Relaxed structures: Fm-3m Pb(111) on Pbcn W2C(101)

4 cells of Pb(111) on 1 of W2C(101), with [1-21] along [010]; the film is strained by −0.1% and −0.2% in the plane and +0.4% along its normal. The learned potential PET-MAD placed the film on the substrate, for up to three pairs of terminations. DFT then relaxed up to 6 Å on each side of the interface, with the rest of the substrate held and the rest of the film rigid, and the same atoms of each slab alone.

The interface (14 C, 20 Pb and 28 W atoms), relaxed in r2SCAN+rVV10:
62
Lattice="6.063 0 0 0 7.0081 0 0 0 38.4" pbc="T T F"
C 2.151 1.391 6.659
C 0.673 4.933 6.81
W 0.808 2.894 6.873
W 0.758 6.919 7.211
W 3.597 0.171 7.365
W 2.331 4.923 8.269
W 5.308 4.829 8.398
C 3.792 3.446 8.468
C 5.316 6.939 8.599
W 2.308 2.037 8.813
W 5.318 2.058 8.781
W 3.797 6.783 10.029
W 0.769 6.781 10.077
C 0.747 1.851 10.308
C 2.289 5.332 10.318
W 0.733 3.931 10.582
W 3.775 3.883 10.648
W 2.287 1.732 11.767
W 5.318 1.69 11.815
C 3.766 0.271 12.074
C 5.329 3.775 12.074
W 5.318 5.861 12.333
W 2.287 5.818 12.38
W 3.786 3.646 13.507
W 0.744 3.589 13.554
C 2.302 2.167 13.8
C 0.742 5.691 13.819
W 0.741 0.769 14.117
W 3.804 0.719 14.159
W 5.35 5.527 15.308
W 2.303 5.574 15.266
C 5.295 0.614 15.629
C 3.817 4.119 15.559
W 2.3 2.666 15.819
W 5.412 2.725 15.866
W 0.839 0.43 16.947
W 3.69 0.457 17.032
C 0.755 2.462 17.425
W 0.768 4.565 17.439
C 2.291 5.997 17.46
W 3.734 4.534 17.573
W 2.505 2.368 18.483
Pb 5.336 6.402 19.437
Pb 5.237 2.853 19.665
Pb 2.108 4.558 20.395
Pb 2.279 0.715 20.773
Pb 3.591 2.633 23.277
Pb 0.46 4.306 23.279
Pb 3.622 6.104 23.307
Pb 0.424 0.844 23.358
Pb 4.372 0.861 26.128
Pb 1.34 2.613 26.128
Pb 4.372 4.365 26.128
Pb 1.34 6.117 26.128
Pb 2.356 0.86 29.059
Pb 5.388 2.612 29.059
Pb 2.356 4.364 29.059
Pb 5.388 6.116 29.059
Pb 0.328 0.868 31.823
Pb 3.359 2.62 31.823
Pb 0.328 4.372 31.823
Pb 3.359 6.124 31.823

The slab of Pbcn W2C(101) alone (14 C and 28 W atoms), relaxed in r2SCAN+rVV10:
42
Lattice="6.063 0 0 0 7.0081 0 0 0 25.6" pbc="T T F"
C 2.151 1.391 6.97
C 0.673 4.933 7.121
W 0.808 2.894 7.184
W 0.758 6.919 7.522
W 3.597 0.171 7.677
W 2.331 4.923 8.58
W 5.308 4.829 8.709
C 3.792 3.446 8.779
C 5.316 6.939 8.91
W 2.308 2.037 9.124
W 5.318 2.058 9.092
W 3.797 6.783 10.34
W 0.769 6.781 10.388
C 0.747 1.851 10.619
C 2.289 5.332 10.629
W 0.733 3.931 10.893
W 3.775 3.883 10.96
W 2.287 1.732 12.078
W 5.318 1.69 12.126
C 3.766 0.271 12.385
C 5.329 3.775 12.385
W 5.318 5.861 12.644
W 2.287 5.818 12.691
W 0.738 3.586 13.848
W 3.801 3.625 13.834
C 2.301 2.165 14.109
C 0.746 5.68 14.138
W 0.75 0.758 14.425
W 3.813 0.741 14.456
W 2.301 5.572 15.575
W 5.389 5.509 15.66
C 5.308 0.604 15.92
C 3.822 4.119 15.868
W 2.308 2.657 16.175
W 5.383 2.688 16.301
W 0.879 0.42 17.233
W 3.615 0.41 17.202
W 0.754 4.566 17.691
W 3.719 4.596 17.835
C 0.786 2.441 17.872
C 2.235 6.011 17.985
W 2.662 2.401 18.66

The strained slab of Fm-3m Pb(111) alone (20 Pb atoms), relaxed in r2SCAN+rVV10:
20
Lattice="6.063 0 0 0 7.0081 0 0 0 25.6" pbc="T T F"
Pb 2.593 0.864 7.131
Pb 5.625 2.617 7.13
Pb 2.594 4.371 7.13
Pb 5.627 6.12 7.129
Pb 0.48 0.863 9.904
Pb 3.511 2.615 9.904
Pb 0.48 4.367 9.905
Pb 3.511 6.12 9.905
Pb 4.517 0.857 12.789
Pb 1.485 2.609 12.789
Pb 4.517 4.361 12.789
Pb 1.485 6.113 12.789
Pb 2.501 0.856 15.72
Pb 5.533 2.607 15.72
Pb 2.501 4.36 15.72
Pb 5.533 6.112 15.72
Pb 0.473 0.863 18.483
Pb 3.505 2.615 18.483
Pb 0.473 4.367 18.483
Pb 3.505 6.12 18.483

The interface (14 C, 20 Pb and 28 W atoms), relaxed in r2SCAN+rVV10:
62
Lattice="6.063 0 0 0 7.0081 0 0 0 38.4" pbc="T T F"
C 2.153 1.504 6.808
W 3.8 2.775 6.955
W 0.66 2.984 7.035
C 0.709 5.002 7.03
W 0.856 6.998 7.466
W 3.634 0.186 7.583
W 2.312 4.924 8.453
W 5.313 4.869 8.593
C 3.771 3.426 8.848
C 5.327 6.933 8.828
W 2.248 1.967 9.128
W 5.353 2.012 9.082
W 0.76 6.766 10.322
W 3.778 6.793 10.283
C 2.295 5.332 10.549
C 0.743 1.848 10.613
W 0.746 3.945 10.838
W 3.785 3.887 10.886
W 2.287 1.732 12.025
W 5.318 1.69 12.073
C 3.766 0.271 12.332
C 5.329 3.775 12.332
W 2.287 5.818 12.638
W 5.318 5.861 12.591
W 0.736 3.587 13.809
W 3.769 3.652 13.774
C 2.3 2.191 14.123
C 0.74 5.69 14.067
W 0.743 0.774 14.341
W 3.781 0.712 14.386
W 2.296 5.566 15.495
W 5.34 5.523 15.567
C 5.332 0.597 15.829
C 3.801 4.113 15.837
W 5.358 2.689 16.055
W 2.353 2.621 16.193
W 3.699 0.419 17.134
W 0.825 0.512 17.205
C 0.684 2.506 17.61
W 0.751 4.538 17.653
C 2.23 6.045 17.668
W 3.757 4.676 17.812
Pb 2.562 2.066 19.453
Pb 5.308 6.811 19.639
Pb 5.414 3.533 20.079
Pb 2.215 5.274 20.395
Pb 2.251 0.125 23.149
Pb 5.281 1.778 23.074
Pb 2.286 3.474 23.135
Pb 5.273 5.357 23.064
Pb 4.21 0.025 25.938
Pb 1.178 1.777 25.938
Pb 4.21 3.529 25.938
Pb 1.178 5.281 25.938
Pb 0.162 0.024 28.869
Pb 3.193 1.776 28.869
Pb 0.162 3.528 28.869
Pb 3.193 5.28 28.869
Pb 2.19 0.032 31.632
Pb 5.222 1.784 31.632
Pb 2.19 3.536 31.632
Pb 5.222 5.288 31.632

The slab of Pbcn W2C(101) alone (14 C and 28 W atoms), relaxed in r2SCAN+rVV10:
42
Lattice="6.063 0 0 0 7.0081 0 0 0 25.6" pbc="T T F"
C 2.153 1.504 7.272
W 3.8 2.775 7.419
W 0.66 2.984 7.499
C 0.709 5.002 7.494
W 0.856 6.998 7.93
W 3.634 0.186 8.047
W 2.312 4.924 8.916
W 5.313 4.869 9.057
C 3.771 3.426 9.312
C 5.327 6.933 9.292
W 5.353 2.012 9.546
W 2.248 1.967 9.592
W 3.778 6.793 10.747
W 0.76 6.766 10.785
C 2.295 5.332 11.013
C 0.743 1.848 11.077
W 0.746 3.945 11.302
W 3.785 3.887 11.35
W 2.287 1.732 12.489
W 5.318 1.69 12.537
C 3.766 0.271 12.796
C 5.329 3.775 12.796
W 2.287 5.818 13.102
W 5.318 5.861 13.055
W 0.75 3.577 14.247
W 3.768 3.649 14.24
C 0.751 5.675 14.523
C 2.296 2.184 14.596
W 0.753 0.756 14.825
W 3.803 0.74 14.85
W 5.367 5.498 16.023
W 2.266 5.572 16.026
C 5.327 0.564 16.321
C 3.79 4.1 16.271
W 5.328 2.634 16.568
W 2.348 2.606 16.662
W 3.608 0.336 17.526
W 0.854 0.505 17.678
W 0.727 4.5 18.038
C 0.706 2.474 18.127
W 3.801 4.779 18.149
C 2.149 6.02 18.408

The interface (14 C, 20 Pb and 28 W atoms), relaxed in r2SCAN+rVV10:
62
Lattice="6.063 0 0 0 7.0081 0 0 0 38.4" pbc="T T F"
W 2.565 5.11 6.611
C 2.232 1.536 7.403
W 3.74 2.931 7.415
C 0.724 5.04 7.449
W 0.682 2.938 7.515
W 0.874 0.052 8.01
W 3.622 0.082 7.993
W 5.388 4.824 9.038
W 2.29 4.843 9.102
C 5.292 6.902 9.314
C 3.818 3.395 9.382
W 5.374 1.988 9.594
W 2.283 1.952 9.683
W 0.74 6.759 10.83
W 3.779 6.801 10.797
C 0.743 1.841 11.132
C 2.298 5.354 11.148
W 0.746 3.939 11.378
W 3.793 3.882 11.421
W 2.287 1.732 12.559
W 5.318 1.69 12.607
C 3.766 0.271 12.866
C 5.329 3.775 12.866
W 5.316 5.859 13.148
W 2.271 5.826 13.184
W 3.744 3.638 14.285
W 0.721 3.597 14.353
C 2.281 2.178 14.629
C 0.736 5.681 14.646
W 3.796 0.726 14.92
W 0.738 0.771 14.905
W 2.329 5.542 16.091
W 5.293 5.501 16.105
C 5.275 0.58 16.391
C 3.783 4.098 16.393
W 5.314 2.7 16.572
W 2.371 2.615 16.671
W 3.616 0.461 17.725
W 0.737 0.53 17.763
C 0.775 2.569 18.085
W 0.806 4.596 18.08
C 2.256 6.06 18.191
Pb 4.861 2.546 19.739
Pb 5.147 6.122 20.029
Pb 1.974 1.044 20.484
Pb 2.158 4.492 20.671
Pb 4.005 0.92 23.348
Pb 0.868 2.7 23.28
Pb 0.893 6.227 23.262
Pb 4.033 4.408 23.366
Pb 5.989 0.916 26.16
Pb 2.958 2.668 26.16
Pb 5.989 4.421 26.16
Pb 2.958 6.173 26.16
Pb 1.942 0.915 29.091
Pb 4.973 2.667 29.091
Pb 1.942 4.419 29.091
Pb 4.973 6.171 29.091
Pb 3.97 0.923 31.855
Pb 0.939 2.675 31.855
Pb 3.97 4.427 31.855
Pb 0.939 6.179 31.855

The slab of Pbcn W2C(101) alone (14 C and 28 W atoms), relaxed in r2SCAN+rVV10:
42
Lattice="6.063 0 0 0 7.0081 0 0 0 25.6" pbc="T T F"
W 2.565 5.11 6.961
C 2.232 1.536 7.753
W 3.74 2.931 7.765
C 0.724 5.04 7.798
W 0.682 2.938 7.864
W 3.622 0.082 8.343
W 0.874 0.052 8.359
W 5.388 4.824 9.388
W 2.29 4.843 9.452
C 3.818 3.395 9.731
C 5.292 6.902 9.663
W 5.374 1.988 9.943
W 2.283 1.952 10.032
W 3.779 6.801 11.146
W 0.74 6.759 11.18
C 0.743 1.841 11.481
C 2.298 5.354 11.497
W 0.746 3.939 11.727
W 3.793 3.882 11.771
W 2.287 1.732 12.909
W 5.318 1.69 12.956
C 3.766 0.271 13.215
C 5.329 3.775 13.215
W 2.289 5.807 13.544
W 5.318 5.86 13.492
W 3.747 3.643 14.642
W 0.716 3.596 14.706
C 2.28 2.185 14.985
C 0.742 5.668 15.004
W 0.748 0.754 15.242
W 3.812 0.753 15.256
W 2.295 5.497 16.519
W 5.288 5.478 16.488
C 5.307 0.573 16.694
C 3.781 4.079 16.787
W 5.29 2.676 16.944
W 2.346 2.607 17.014
W 3.629 0.37 17.947
W 0.759 0.586 18.044
C 0.702 2.608 18.438
W 0.81 4.643 18.385
C 2.158 6.15 18.664
